Relaxed surfaces of MgAs2O5 (P-1)

Miller indices refer to the conventional cell with roughly a = 8.7 Å, b = 8.7 Å, c = 12.8 Å, alpha = 106.7°, beta = 91.5°, gamma = 120.0°. A slab's termination, or an adsorbate's site, needn't be the most stable one. Unless it was free, the lattice is the bulk crystal's, which may come from another functional.

A (001) slab (24 As, 12 Mg and 60 O atoms), relaxed in r2SCAN:
96
Lattice="8.7293 0 0 0.0662 15.1186 0 0 0 25.9773" pbc="T T F"
O 0.308 13.353 7.058
As 1.61 7.902 8.237
As 1.554 4.724 8.257
As 4.332 6.269 8.259
As 0.095 12.679 8.511
As 5.63 12.799 8.469
O 3.255 4.932 8.785
O 0.935 6.327 8.766
O 3.3 7.636 8.777
O 7.061 13.46 9.096
O 4.341 13.879 9.252
O 5.218 1.301 9.55
As 3.648 0.306 9.593
O 0.967 3.736 9.61
O 5.491 6.265 9.599
O 1.033 8.915 9.571
O 5.36 11.394 9.643
O 1.062 13.987 9.621
As 5.534 1.397 11.24
As 1.047 3.819 11.339
As 5.4 6.326 11.33
As 1.051 8.83 11.301
As 5.406 11.39 11.349
As 1.052 13.907 11.308
O 4.025 0.477 11.554
O 6.858 0.539 11.747
O 2.441 2.997 11.822
O 5.439 2.958 11.79
O 1.06 5.423 11.834
O 4.009 5.531 11.838
O 6.794 5.534 11.836
O 5.409 7.942 11.803
O 2.432 8.021 11.81
O 8.378 8.053 11.805
O 1.05 10.442 11.784
O 2.461 13.111 11.839
O 1.043 0.394 11.856
O 8.389 3.025 11.858
O 4.03 10.576 11.871
O 6.785 10.607 11.93
O 8.402 13.085 11.851
O 5.436 12.956 11.981
Mg 3.935 8.831 12.948
Mg 2.476 11.366 12.95
Mg 8.372 11.366 12.941
Mg 6.927 13.945 12.931
Mg 2.442 1.31 13.036
Mg 8.338 1.311 13.028
Mg 3.945 3.831 13.002
Mg 6.879 3.845 13.03
Mg 2.495 6.332 13.01
Mg 8.319 6.344 12.967
Mg 6.869 8.845 12.976
Mg 3.953 13.85 13.047
O 4.028 2.069 14.047
O 5.443 14.839 13.996
O 6.784 2.1 14.107
O 4.02 7.142 14.142
O 6.805 7.145 14.139
O 1.024 7.253 14.143
O 2.425 9.651 14.119
O 1.041 12.282 14.121
O 2.478 14.71 14.127
O 8.419 14.683 14.138
O 1.034 2.235 14.193
O 2.436 4.623 14.172
O 5.405 4.734 14.174
O 8.381 4.655 14.167
O 5.375 9.718 14.187
O 8.373 9.68 14.155
O 3.955 12.137 14.23
O 6.788 12.2 14.423
As 5.407 1.286 14.629
As 5.414 6.35 14.648
As 1.037 8.858 14.638
As 1.033 3.846 14.676
As 5.28 11.279 14.738
As 1.099 13.888 14.67
O 5.453 1.282 16.334
O 1.051 3.761 16.406
O 5.322 6.411 16.378
O 1.117 8.94 16.368
O 5.595 11.375 16.427
As 7.166 12.37 16.385
O 1.088 13.808 16.356
O 6.539 13.916 16.725
O 3.819 14.334 16.881
O 7.514 5.04 17.2
O 1.15 6.349 17.211
O 7.558 7.744 17.192
As 5.25 14.996 17.509
As 2.055 15.116 17.466
As 0.474 4.774 17.74
As 6.482 6.407 17.719
As 0.53 7.952 17.72
O 1.843 14.442 18.92
